Relaxed structures: Cmc21 K2S3(100) on Pnma Ca2Si(001)

1 cell of K2S3(100) on 2 of Ca2Si(001), with [001] along [100]; the film is strained by +3.3% and −2.6% in the plane and +0.1% along its normal. The learned potential PET-MAD placed the film on the substrate, for up to three pairs of terminations. DFT then relaxed up to 6 Å on each side of the interface, with the rest of the substrate held and the rest of the film rigid, and the same atoms of each slab alone.

The interface (40 Ca, 20 K, 30 S and 20 Si atoms), relaxed in r2SCAN+rVV10:
110
Lattice="0 7.5898 0 -9.618 0 0 0 0 53.76" pbc="T T F"
Ca -6.012 3.542 6.69
Ca -1.203 3.542 6.69
Si -8.418 1.941 7.32
Si -3.609 1.941 7.32
Ca -8.424 6.577 7.335
Ca -3.615 6.577 7.335
Ca -6.013 1.074 8.809
Ca -1.204 1.074 8.809
Si -6.019 5.679 8.964
Si -1.21 5.679 8.964
Ca -8.417 3.678 9.713
Ca -3.608 3.678 9.713
Ca -8.412 7.482 10.982
Ca -3.603 7.482 10.982
Si -6.011 1.921 11.654
Si -1.202 1.921 11.654
Ca -6.011 4.967 11.915
Ca -1.202 4.967 11.915
Ca -8.416 2.623 13.267
Ca -3.607 2.623 13.267
Si -8.416 5.669 13.527
Si -3.607 5.669 13.527
Ca -6.011 0.145 14.198
Ca -1.202 0.145 14.198
Ca -6.011 3.94 15.483
Ca -1.202 3.94 15.483
Si -8.416 1.874 16.154
Si -3.607 1.874 16.154
Ca -8.416 6.418 16.414
Ca -3.607 6.418 16.414
Ca -6.011 1.172 17.766
Ca -1.202 1.172 17.766
Si -6.011 5.716 18.026
Si -1.202 5.716 18.026
Ca -8.416 3.65 18.697
Ca -3.607 3.65 18.697
Ca -8.416 7.444 19.982
Ca -3.607 7.444 19.982
Si -6.011 1.921 20.653
Si -1.202 1.921 20.653
Ca -6.011 4.967 20.913
Ca -1.202 4.967 20.913
Ca -8.416 2.623 22.265
Ca -3.607 2.623 22.265
Si -8.416 5.669 22.526
Si -3.607 5.669 22.526
Ca -1.2 0.163 23.225
Ca -5.997 0.071 23.288
Ca -1.222 3.794 24.468
Ca -5.995 3.871 24.456
Si -8.523 1.827 25.133
Si -3.578 1.886 25.17
Ca -8.473 6.407 25.417
Ca -3.492 6.429 25.473
Si -6.003 5.718 26.675
Ca -6.127 1.077 26.828
Si -1.067 5.34 27.038
Ca -1.251 1.157 27.127
Ca -3.82 3.763 27.867
S -2.659 6.407 28.134
Ca -7.947 4.231 28.337
S -5.955 2.463 29.069
S -1.391 2.833 29.394
K -4.531 7.582 30.41
S -7.441 5.955 30.533
K -8.432 1.421 30.749
K -0.947 5.812 30.666
S -1.858 1.604 31.156
K -5.397 3.825 31.627
S -8.047 5.17 32.431
S -6.3 1.143 32.926
S -2.961 5.186 32.895
K -3.501 2.058 34.277
K -0.393 3.907 34.446
S -6.628 2.457 34.515
K -5.591 6.027 34.503
S -2.511 6.356 34.557
K -8.744 7.578 34.582
S -6.106 1.332 36.188
S -2.957 5.138 36.189
S -1.299 1.327 36.512
S -7.765 5.139 36.513
K -3.852 0.079 38.172
K -8.356 2.239 38.172
S -1.762 2.507 38.169
K -5.211 3.87 38.172
K -0.716 6.042 38.172
S -7.302 6.321 38.172
S -1.297 1.332 39.83
S -7.766 5.138 39.831
S -6.108 1.327 40.153
S -2.956 5.139 40.154
K -8.714 0.026 41.821
K -3.555 2.269 41.777
S -6.614 2.512 41.803
K -0.353 3.825 41.814
K -5.51 6.061 41.781
S -2.453 6.311 41.811
S -6.252 1.327 43.492
S -2.811 5.116 43.495
S -1.312 1.341 43.745
S -7.752 5.135 43.747
K -3.952 0 45.172
K -5.112 3.799 45.169
S -1.957 2.386 45.444
S -7.109 6.184 45.444
K -8.524 2.149 45.719
K -0.541 5.946 45.72
S -1.751 1.111 47.049
S -7.303 4.91 47.051

The strained slab of Cmc21 K2S3(100) alone (20 K and 30 S atoms), relaxed in r2SCAN+rVV10:
50
Lattice="0 7.5898 0 -9.618 0 0 0 0 32" pbc="T T F"
S -1.703 1.071 7.139
S -7.368 4.869 7.141
K -8.514 2.043 8.41
K -0.556 5.838 8.412
S -1.939 2.374 8.723
S -7.133 6.17 8.727
K -3.929 0.008 9.009
K -5.143 3.804 9.012
S -1.291 1.353 10.441
S -7.779 5.146 10.444
S -6.237 1.321 10.691
S -2.832 5.116 10.692
K -8.722 0.062 12.34
K -0.348 3.858 12.347
K -3.546 2.301 12.388
S -6.602 2.542 12.362
K -5.522 6.097 12.386
S -2.466 6.342 12.359
S -6.109 1.357 14.019
S -2.96 5.163 14.02
S -1.301 1.351 14.342
S -7.767 5.163 14.343
K -3.855 0.104 16.002
K -8.359 2.264 16.002
S -1.765 2.531 16
K -5.214 3.895 16.002
K -0.719 6.067 16.003
S -7.305 6.346 16.002
S -1.3 1.357 17.66
S -7.769 5.163 17.661
S -6.11 1.351 17.984
S -2.958 5.163 17.985
K -3.558 2.294 19.607
S -6.617 2.537 19.633
K -0.356 3.85 19.644
K -5.513 6.086 19.612
S -2.456 6.336 19.641
K -8.716 0.051 19.652
S -6.255 1.352 21.322
S -2.813 5.141 21.325
S -1.315 1.366 21.575
S -7.755 5.16 21.577
K -3.955 0.025 23.002
K -5.114 3.824 23
S -1.959 2.411 23.274
S -7.112 6.209 23.275
K -8.527 2.174 23.549
K -0.544 5.97 23.55
S -1.754 1.136 24.879
S -7.306 4.935 24.881
